Relaxed surfaces of LaSSe (P4bm)

Miller indices refer to the conventional cell with roughly a = 8.4 Å, c = 8.4 Å. A slab's termination, or an adsorbate's site, needn't be the most stable one. Unless it was free, the lattice is the bulk crystal's, which may come from another functional.

A (110) slab (16 La, 16 S and 16 Se atoms), relaxed in r2SCAN with the first 20 atoms held:
48
Lattice="8.4146 0 0 0 11.8411 0 0 0 27.0521" pbc="T T F"
S 3.081 0.05 12.061
La 6.004 0.168 12.061
La 2.383 2.96 12.061
S 5.311 2.96 12.061
La 6.004 5.752 12.061
S 3.081 5.87 12.061
La 2.383 8.881 12.061
S 5.311 8.881 12.061
Se 0.008 7.201 13.312
Se 0.008 10.561 13.312
Se 0.008 1.709 13.741
Se 0.008 4.211 13.741
La 6.004 8.881 14.853
La 2.416 0 15.021
S 5.349 0 15.021
La 2.416 5.921 15.021
S 5.349 5.921 15.021
S 3.081 8.881 14.971
S 3.081 2.96 15.071
La 6.004 2.96 15.189
Se 0.063 7.69 7.779
Se 0.063 10.071 7.779
S 3.053 2.96 9.11
S 5.329 0.044 9.205
La 5.798 2.96 9.217
S 5.329 5.877 9.205
La 2.5 5.986 9.274
S 3.181 8.881 9.281
La 6.093 8.881 9.323
La 2.5 11.776 9.274
Se 0.027 1.735 10.103
Se 0.027 4.186 10.103
Se 0.02 7.2 10.803
Se 0.02 10.562 10.803
Se -0.001 7.641 16.487
Se -0.001 10.121 16.487
Se 0.017 1.264 16.793
Se 0.017 4.657 16.793
S 3.103 6.017 17.836
La 2.557 8.881 17.76
S 3.103 11.745 17.836
La 2.344 2.96 17.932
S 5.2 2.96 17.918
La 5.923 5.982 17.852
S 5.358 8.881 17.88
La 5.923 11.779 17.852
Se 0.003 1.025 19.173
Se 0.003 4.896 19.173

A (100) slab (16 La, 16 S and 16 Se atoms), relaxed in r2SCAN with the first 20 atoms held:
48
Lattice="8.3729 0 0 0 8.4146 0 0 0 32.4273" pbc="T T F"
La 6.161 6.004 12.146
Se 2.114 0.008 13.817
La 0 2.416 14.12
La 4.186 2.383 14.12
S 0 5.349 14.12
S 4.186 5.311 14.12
Se 6.259 0.008 14.424
La 2.212 6.004 16.095
Se 0.303 0.008 16.234
Se 4.49 0.008 16.193
S 2.129 3.081 16.178
S 6.315 3.081 16.249
La 6.399 6.004 16.333
Se 2.072 0.008 18.004
La 0 2.383 18.307
La 4.186 2.416 18.307
S 0 5.311 18.307
S 4.186 5.349 18.307
Se 6.3 0.008 18.61
La 1.974 6.004 20.281
Se 4.053 0.24 7.74
S 6.234 3.2 8.043
La 6.01 5.896 8.29
Se 1.991 0.349 8.909
La 8.23 2.517 9.942
Se 6.394 0.008 10.029
La 4.204 2.283 9.968
S 8.167 5.357 10.01
S 4.129 5.256 10.106
Se 8.184 0.003 11.814
La 1.929 6.003 11.831
S 1.994 3.086 11.969
S 6.244 3.041 12.11
Se 3.834 8.393 12.071
S 2.057 3.041 20.317
Se 8.021 8.393 20.356
S 6.18 3.086 20.458
Se 3.998 0.003 20.613
La 6.115 6.003 20.596
S 8.316 5.256 22.322
Se 2.207 0.008 22.398
S 3.98 5.357 22.418
La 0.017 2.283 22.459
La 4.043 2.517 22.485
Se 6.178 0.349 23.519
La 1.823 5.896 24.138
S 2.047 3.2 24.384
Se 8.239 0.24 24.687

A (110) slab (16 La, 16 S and 16 Se atoms), relaxed in r2SCAN with the first 20 atoms held:
48
Lattice="8.4146 0 0 0 11.8411 0 0 0 27.4811" pbc="T T F"
S 3.081 0.05 12.49
La 6.004 0.168 12.49
La 2.383 2.96 12.49
S 5.311 2.96 12.49
La 6.004 5.752 12.49
S 3.081 5.87 12.49
La 2.383 8.881 12.49
S 5.311 8.881 12.49
Se 0.008 7.201 13.741
Se 0.008 10.561 13.741
Se 0.008 1.709 14.169
Se 0.008 4.211 14.169
La 6.004 8.881 15.281
La 2.416 0 15.45
S 5.349 0 15.45
La 2.416 5.921 15.45
S 5.349 5.921 15.45
S 3.081 8.881 15.4
S 3.081 2.96 15.5
La 6.004 2.96 15.618
Se 0.011 7.59 8.211
Se 0.032 10 8.307
Se 8.384 1.434 8.387
S 3.054 3.005 9.626
La 5.823 2.956 9.589
S 5.334 5.872 9.606
S 5.252 0.009 9.691
La 2.533 5.967 9.665
S 3.131 8.85 9.702
La 5.995 8.854 9.722
La 2.419 11.779 9.682
Se 8.369 1.783 10.728
Se 0.006 4.52 10.767
Se 8.413 7.099 11.155
Se 0.013 10.335 11.194
Se 0.003 7.698 16.85
Se 0.032 4.418 17.167
Se 0.056 10.47 17.19
Se 0.03 1.159 17.536
La 6.061 6.013 18.223
La 2.53 8.845 18.16
La 5.853 11.791 18.236
La 2.437 2.964 18.307
S 3.183 5.996 18.255
S 5.362 8.895 18.287
S 5.27 2.91 18.372
S 3.081 11.771 18.375
Se 0.031 4.604 19.577

A (211) slab (32 La, 32 S and 32 Se atoms), relaxed in r2SCAN with the first 36 atoms held:
96
Lattice="11.8706 0 0 -0.059 14.5263 0 0 0 29.3764" pbc="T T F"
Se 9.137 6.204 12.436
La 5.816 6.335 12.463
Se 2.744 13.092 12.65
La 11.554 13.461 12.561
S 0.733 5.457 12.893
S 6.588 12.679 12.923
S 0.839 1.731 13.004
S 6.718 9.016 12.988
Se 4.508 1.009 13.142
Se 10.385 8.248 13.159
La 7.654 1.015 13.509
La 1.713 8.26 13.522
La 2.863 3.773 13.979
Se 6.184 3.755 14.112
La 8.601 10.898 14.077
Se 11.662 10.691 14.394
S 9.65 3.073 14.662
S 3.792 6.569 14.714
S 3.635 10.295 14.691
S 9.671 13.854 14.699
La 10.607 5.853 15.219
La 4.666 13.098 15.233
Se 7.461 6.197 15.348
Se 1.467 13.436 15.365
Se 3.231 1.354 15.857
La 11.781 1.485 15.884
La 5.648 8.611 15.982
Se 8.709 8.242 16.071
S 6.697 0.607 16.315
S 0.682 7.829 16.344
S 0.812 4.166 16.409
S 6.744 11.407 16.425
Se 4.479 3.398 16.58
Se 10.414 10.686 16.563
La 7.677 3.41 16.943
La 1.689 10.692 16.93
S 3.886 5.564 8.03
S 9.772 12.824 8.055
Se 1.252 8.422 8.328
Se 7.245 1.218 8.428
La 10.499 0.961 8.736
La 4.576 8.231 8.702
Se 3.216 11.072 8.795
Se 9.129 3.805 9.002
La 0.025 11.295 9.21
La 5.928 3.959 9.272
Se 10.45 5.789 9.404
S 6.623 10.21 9.536
Se 4.433 13.056 9.498
S 0.741 2.901 9.578
S 6.715 6.663 9.764
S 0.677 13.911 9.837
La 1.728 5.639 9.912
La 7.595 12.955 9.957
Se 0.096 8.432 10.46
Se 5.915 1.038 10.641
La 8.674 8.565 10.61
La 2.725 1.142 10.747
S 9.55 0.655 11.334
S 3.848 4.141 11.291
S 3.602 7.926 11.297
S 9.713 11.363 11.318
La 4.636 10.788 11.69
La 10.678 3.516 11.755
Se 7.483 3.8 11.985
Se 1.473 11.026 11.974
Se 5.957 5.883 17.508
La 2.756 6.032 17.526
Se 0.193 13.384 17.475
La 8.798 13.367 17.466
S 9.862 1.754 18.077
S 9.614 5.504 18.104
S 3.835 8.995 18.101
S 3.688 12.806 18.086
La 4.819 1.087 18.568
La 10.713 8.338 18.57
Se 1.627 1.458 19.04
Se 7.481 8.549 18.969
La 5.809 11.251 19.406
La 11.705 3.983 19.456
S 6.736 2.967 19.597
S 0.774 10.227 19.603
Se 9.061 11.083 19.605
S 6.801 13.947 19.742
Se 3.046 3.735 19.759
S 0.857 6.684 19.791
La 7.543 5.646 20.174
Se 4.382 5.83 20.174
La 1.605 12.889 20.155
Se 10.295 13.086 20.27
La 8.863 1.361 20.607
La 2.912 8.649 20.644
Se 0.392 1.154 21.084
Se 6.392 8.611 21.113
S 3.642 11.287 21.339
S 9.568 4.016 21.367

A (221) slab (32 La, 32 S and 32 Se atoms), relaxed in r2SCAN with the first 48 atoms held:
96
Lattice="11.8411 0 0 5.9205 17.8403 0 0 0 25.3777" pbc="T T F"
La 5.921 0.314 10.623
La 11.841 0.314 10.623
La 8.881 9.204 10.612
La 14.801 9.204 10.612
S 8.881 0.958 10.797
S 5.87 9.862 10.844
S 11.891 9.862 10.844
S 2.96 0.925 10.891
Se 7.201 6.547 11.004
Se 10.561 6.547 11.004
Se 13.55 15.458 11.032
Se 16.052 15.458 11.032
Se 4.211 6.405 11.409
Se 13.55 6.405 11.409
Se 7.201 15.315 11.436
Se 10.561 15.315 11.436
S 5.921 3.081 11.597
S 11.841 3.081 11.597
S 8.881 11.965 11.584
S 14.801 11.965 11.584
La 8.881 3.754 11.655
La 5.752 12.619 11.814
La 12.009 12.619 11.814
La 2.96 3.643 11.973
La 5.921 8.252 13.416
La 11.841 8.252 13.416
La 8.881 17.141 13.405
La 14.801 17.141 13.405
S 8.881 8.896 13.589
S 11.891 17.799 13.636
S 17.711 17.799 13.636
S 2.96 8.863 13.684
Se 7.63 5.555 13.824
Se 10.132 5.555 13.824
Se 7.201 14.485 13.797
Se 10.561 14.485 13.797
Se 4.64 5.413 14.229
Se 13.121 5.413 14.229
Se 13.55 14.343 14.201
Se 16.052 14.343 14.201
S 2.96 2.063 14.377
S 8.881 2.063 14.377
S 5.921 11.019 14.389
S 11.841 11.019 14.389
La 8.881 11.692 14.448
La 6.089 2.716 14.606
La 11.673 2.716 14.606
La 14.801 11.58 14.765
Se 13.527 16.44 7.906
Se 16.076 16.44 7.906
La 8.881 1.376 8.035
La 2.96 1.201 8.103
S 5.881 1.924 8.12
S 11.881 1.924 8.12
Se 4.189 7.595 8.055
Se 13.572 7.595 8.055
La 5.849 10.242 8.113
La 11.913 10.242 8.113
S 8.881 10.8 8.13
S 14.801 10.916 8.073
Se 7.408 16.375 8.429
Se 10.354 16.375 8.429
Se 7.165 7.365 8.685
Se 10.596 7.365 8.685
S 8.881 4.04 8.858
S 5.908 12.926 8.933
S 11.854 12.926 8.933
La 14.801 13.634 8.91
S 2.96 3.919 8.993
La 5.736 4.633 9.088
La 12.025 4.633 9.088
La 8.881 13.602 9.214
La 2.96 7.323 16.129
La 8.881 7.222 16.169
La 5.874 16.172 16.156
La 11.888 16.172 16.156
S 5.961 7.954 16.277
S 11.8 7.954 16.277
S 8.881 16.881 16.27
S 14.801 16.872 16.342
Se 4.689 4.59 16.542
Se 13.072 4.59 16.542
Se 7.308 13.431 16.851
Se 10.454 13.431 16.851
La 2.96 1.722 17.034
S 5.892 1.108 17.116
S 11.87 1.108 17.116
S 8.881 10.019 17.053
La 8.881 1.703 17.222
S 14.801 9.945 17.179
La 5.999 10.638 17.162
La 11.762 10.638 17.162
Se 7.66 4.447 17.254
Se 10.102 4.447 17.254
Se 4.519 13.278 17.254
Se 13.243 13.278 17.254

A (221) slab (32 La, 32 S and 32 Se atoms), relaxed in r2SCAN with the first 48 atoms held:
96
Lattice="11.8411 0 0 5.9205 17.8403 0 0 0 25.3777" pbc="T T F"
La 5.921 0.314 10.623
La 11.841 0.314 10.623
La 8.881 9.204 10.612
La 14.801 9.204 10.612
S 8.881 0.958 10.797
S 5.87 9.862 10.844
S 11.891 9.862 10.844
S 2.96 0.925 10.891
Se 7.201 6.547 11.004
Se 10.561 6.547 11.004
Se 13.55 15.458 11.032
Se 16.052 15.458 11.032
Se 4.211 6.405 11.409
Se 13.55 6.405 11.409
Se 7.201 15.315 11.436
Se 10.561 15.315 11.436
S 5.921 3.081 11.597
S 11.841 3.081 11.597
S 8.881 11.965 11.584
S 14.801 11.965 11.584
La 8.881 3.754 11.655
La 5.752 12.619 11.814
La 12.009 12.619 11.814
La 2.96 3.643 11.973
La 5.921 8.252 13.416
La 11.841 8.252 13.416
La 8.881 17.141 13.405
La 14.801 17.141 13.405
S 8.881 8.896 13.589
S 11.891 17.799 13.636
S 17.711 17.799 13.636
S 2.96 8.863 13.684
Se 7.63 5.555 13.824
Se 10.132 5.555 13.824
Se 7.201 14.485 13.797
Se 10.561 14.485 13.797
Se 4.64 5.413 14.229
Se 13.121 5.413 14.229
Se 13.55 14.343 14.201
Se 16.052 14.343 14.201
S 2.96 2.063 14.377
S 8.881 2.063 14.377
S 5.921 11.019 14.389
S 11.841 11.019 14.389
La 8.881 11.692 14.448
La 6.089 2.716 14.606
La 11.673 2.716 14.606
La 14.801 11.58 14.765
Se 13.554 16.415 7.933
Se 16.049 16.415 7.933
La 8.881 1.366 8.036
La 2.96 1.088 8.112
S 5.894 1.91 8.106
S 11.867 1.91 8.106
Se 4.209 7.589 8.077
Se 13.553 7.589 8.077
La 5.857 10.253 8.113
La 11.904 10.253 8.113
S 8.881 10.8 8.134
S 14.801 10.903 8.066
Se 7.281 16.363 8.515
Se 10.481 16.363 8.515
Se 7.172 7.35 8.681
Se 10.589 7.35 8.681
S 8.881 4.034 8.861
S 5.902 12.923 8.936
S 11.86 12.923 8.936
La 14.801 13.615 8.914
S 2.96 3.868 8.992
La 5.73 4.597 9.081
La 12.031 4.597 9.081
La 8.881 13.664 9.217
La 2.96 7.354 16.137
La 8.881 7.26 16.17
La 5.879 16.157 16.156
La 11.883 16.157 16.156
S 5.964 7.984 16.276
S 11.798 7.984 16.276
S 8.881 16.868 16.27
S 14.801 16.88 16.339
Se 4.674 4.609 16.546
Se 13.088 4.609 16.546
Se 7.272 13.432 16.793
Se 10.489 13.432 16.793
La 2.96 1.686 17.036
S 5.887 1.109 17.117
S 11.875 1.109 17.117
S 8.881 10.037 17.066
La 8.881 1.702 17.22
Se 7.648 4.45 17.217
Se 10.113 4.45 17.217
S 14.801 9.942 17.196
La 5.987 10.693 17.157
La 11.774 10.693 17.157
Se 13.483 13.293 17.213
Se 16.12 13.293 17.213
